Relaxed structures: Cmcm BaZnOS(011) on R3m InSe(0001)

1 cell of BaZnOS(011) on 4 of InSe(0001), with [100] along [1-210]; the film is strained by +2.3% and −2.0% in the plane and +0.3% along its normal. The learned potential PET-MAD placed the film on the substrate, for up to three pairs of terminations. DFT then relaxed up to 6 Å on each side of the interface, with the rest of the substrate held and the rest of the film rigid, and the same atoms of each slab alone.

The strained slab of Cmcm BaZnOS(011) alone (14 Ba, 14 O, 14 S and 14 Zn atoms), relaxed in r2SCAN+rVV10:
56
Lattice="4.022 0 0 0 13.9326 0 0 0 30.72" pbc="T T F"
S 2.018 10.003 6.466
Ba 0.007 1.88 6.615
Zn 0.007 8.856 6.589
O 2.018 0.279 7.109
S 2.018 4.238 7.279
O 0.008 7.243 7.48
Zn 0.008 5.345 7.841
Ba 0.009 12.183 7.869
Zn 2.019 0.56 9.045
Ba 2.019 7.579 9.075
S 0.008 1.599 9.633
O 2.018 12.682 9.784
O 0.007 5.609 9.858
S 0.008 9.913 10.119
Ba 2.019 3.904 10.621
Zn 2.019 10.922 10.683
Zn 0.008 6.179 11.753
Ba 0.009 13.232 11.801
S 2.018 7.252 12.274
O 0.008 4.415 12.604
O 2.018 11.372 12.6
S 2.019 1.576 12.923
Zn 0.007 2.645 13.443
Ba 0.008 9.524 13.398
Zn 2.019 11.864 14.514
Ba 2.02 4.984 14.561
S 0.007 12.937 15.034
O 0.007 3.125 15.36
O 2.019 10.1 15.364
S 0.008 7.261 15.684
Ba 2.019 1.276 16.159
Zn 2.018 8.33 16.204
Zn 0.008 3.617 17.274
Ba 0.009 10.67 17.322
S 2.018 4.689 17.794
O 0.008 1.852 18.124
O 2.018 8.81 18.12
S 2.019 12.946 18.444
Ba 0.008 6.961 18.919
Zn 0.007 0.082 18.964
Zn 2.018 9.265 20.04
Ba 2.021 2.351 20.103
S 0.007 10.283 20.59
O 0.006 0.65 20.86
O 2.014 7.501 20.924
S 0.006 4.662 21.086
Zn 2.018 5.7 21.68
Ba 2.019 12.604 21.655
Zn 0.007 0.909 22.887
Ba 0.013 8.018 22.864
O 0.007 12.946 23.251
S 2.019 2.024 23.434
O 2.013 5.97 23.616
Ba 0.006 4.378 24.102
S 2.017 10.187 24.207
Zn 0.005 11.341 24.172
